Relaxed point defects in Sb2TaHf5In4Pt6 (C2)

Each is one defect in a periodic cell, named by the atoms that it adds and removes. Nearby atoms may have rearranged, and its site needn't be the most stable one. Unless it was free, the lattice is the bulk crystal's, which may come from another functional.

One In vacancy (Hf15In11Pt18Sb6Ta3), relaxed in r2SCAN:
53
Lattice="-4.3271 3.1778 -8.4378 2.7772 -6.3557 -8.4411 -9.8815 -3.1778 8.4444" pbc="T T T"
Sb -2.964 -3.23 -12.67
Hf -5.813 -3.208 -11.238
Pt -3.695 -4.848 -10.486
Pt -3.647 1.581 -10.494
Hf -1.485 -3.273 -9.84
Pt 0.678 -4.784 -9.132
Pt -6.403 -1.59 -9.067
Ta -4.309 -6.343 -8.38
Sb 2.763 -6.341 -8.436
Sb -4.354 -3.177 -8.408
Ta -4.319 0.017 -8.431
Pt -2.249 -1.599 -7.794
Pt -9.357 -4.774 -7.739
Hf -0.117 -6.386 -7.056
In -7.146 -6.326 -7.044
Hf -7.24 -3.183 -6.954
In -0.063 -3.182 -7.043
In -7.168 0.026 -6.995
Pt -4.997 1.562 -6.368
Pt -5.003 -4.791 -6.332
Hf -9.913 -6.432 -5.609
In -2.863 -6.385 -5.613
In -10.065 -3.216 -5.61
Hf -2.808 -3.227 -5.6
In -2.882 -0.049 -5.644
Pt -0.73 -4.815 -4.906
Pt -7.872 -1.625 -4.87
Hf -5.667 -6.436 -4.201
Sb -5.709 -3.217 -4.172
Hf 1.369 -3.198 -4.23
Hf -5.693 -0.021 -4.223
Pt -3.589 -8.006 -3.503
Pt -10.719 -4.863 -3.515
Pt -3.593 -1.642 -3.52
In -8.524 -6.422 -2.826
Hf -8.644 -3.313 -2.839
In -1.423 -3.207 -2.787
Hf -1.506 -0.055 -2.849
Pt -6.409 -4.834 -2.073
In -11.392 -3.188 -1.452
In -4.236 -6.37 -1.353
Hf -4.203 -3.238 -1.376
In -4.277 -0.058 -1.408
Hf -11.342 -0.021 -1.368
Pt -9.152 -1.541 -0.746
Sb -7.082 -3.174 -0.054
Ta -7.115 -6.37 -0.012
Pt -5.044 -1.603 0.697
Hf -9.974 -3.193 1.283
Pt -7.794 -4.771 2.023
Hf -5.63 -3.212 2.818
Pt -10.574 -1.658 3.474
Sb -8.497 -3.254 4.204
